Relaxed point defects in InTlO2 (R-3m)

Each is one defect in a periodic cell, named by the atoms that it adds and removes. Nearby atoms may have rearranged, and its site needn't be the most stable one. Unless it was free, the lattice is the bulk crystal's, which may come from another functional.

Cd in place of one In atom (CdIn11O24Tl12, charge -1), loosely relaxed in r2SCAN:
48
Lattice="-6.6566 1.9216 -6.4464 -1.6641 -6.7256 -6.4464 -8.3207 0.9608 6.4464" pbc="T T T"
Tl -8.345 -2.869 -9.811
O -8.368 -4.832 -7.554
O -4.968 -4.83 -7.592
O -6.665 -1.892 -7.592
O -9.995 -1.93 -7.53
In -6.668 -3.85 -6.568
In -13.293 -3.838 -6.434
In -9.98 -3.836 -6.401
In -11.647 -0.961 -6.433
In -8.33 -0.966 -6.423
Cd -6.662 1.919 -6.41
O -6.641 -5.714 -5.376
O -8.272 -2.893 -5.375
O -5.039 -2.906 -5.396
O -9.969 0.012 -5.357
O -3.419 -5.682 -5.294
O -11.641 -2.869 -5.322
O -6.632 -0.113 -5.3
O -14.871 -2.819 -5.241
Tl -5.045 -4.815 -3.491
Tl -6.687 -1.967 -3.498
Tl -13.259 -1.891 -3.449
Tl -4.994 0.937 -3.371
Tl -11.655 -4.802 -3.082
Tl -8.325 -4.802 -3.061
Tl -9.956 -1.873 -2.998
Tl -11.596 0.961 -3.019
Tl -8.292 0.974 -3.032
Tl -3.413 -1.971 -2.92
O -1.768 -1.024 -1.18
O -13.218 1.872 -1.15
O -6.684 -3.861 -1.063
O -9.977 -3.746 -1.146
O -5.005 -0.97 -1.086
O -11.591 -0.934 -1.048
O -8.349 -0.928 -1.041
O -9.971 1.873 -1.042
In -11.651 -2.872 -0.005
In -8.309 -2.867 0.015
In -13.305 -0.01 -0.009
In -6.648 0.003 0.045
In -3.337 -0.006 0.021
In -9.973 0.007 0.151
O -6.644 -1.918 1.122
O -11.679 0.99 1.15
O -9.978 -1.957 1.151
O -8.292 0.981 1.165
Tl -8.319 -0.965 3.374

Cd in place of one In atom (CdIn11O24Tl12, charge +1), loosely relaxed in r2SCAN:
48
Lattice="-6.6566 1.9216 -6.4464 -1.6641 -6.7256 -6.4464 -8.3207 0.9608 6.4464" pbc="T T T"
Tl -8.296 -2.8 -9.789
O -8.371 -4.837 -7.612
O -4.954 -4.806 -7.584
O -10 -1.891 -7.587
O -6.635 -1.903 -7.587
In -6.712 -3.878 -6.554
In -10.031 -3.863 -6.503
In -13.296 -3.757 -6.436
In -11.629 -0.951 -6.428
In -8.325 -0.977 -6.442
In -3.489 -3.806 -6.297
In -5.039 -1.119 -6.298
Cd -6.747 1.871 -5.924
O -6.69 -5.805 -5.445
O -8.375 -2.893 -5.44
O -3.497 -5.649 -5.267
O -5.168 -2.983 -5.267
O -11.585 -2.863 -5.336
O -6.641 -0.205 -5.276
O -10.008 -0.01 -5.271
O -14.814 -2.788 -5.149
Tl -8.226 -4.757 -3.658
Tl -9.972 -1.956 -3.458
Tl -11.669 0.97 -3.459
Tl -4.914 0.944 -3.339
Tl -13.24 -1.88 -3.208
Tl -5.027 -4.817 -3.117
Tl -6.682 -1.944 -3.116
Tl -11.546 -4.809 -2.976
Tl -8.348 0.946 -2.985
Tl -3.326 -1.925 -2.93
O -8.588 -5.854 -1.271
O -9.36 -4.522 -1.273
O -6.572 -3.798 -1.075
O -8.356 -0.995 -1.106
O -4.966 -0.998 -1.145
O -1.764 -1.03 -1.095
O -10.031 1.899 -1.112
O -11.73 -1.008 -0.992
In -6.692 -0.032 -0.053
In -8.236 -2.914 0.014
In -10.038 -0.034 0.008
In -3.339 -0.001 0.003
O -9.984 -2.085 0.95
O -11.786 1.044 0.954
O -6.606 -1.878 1.109
O -8.352 0.945 1.065
Tl -8.267 -0.86 3.499
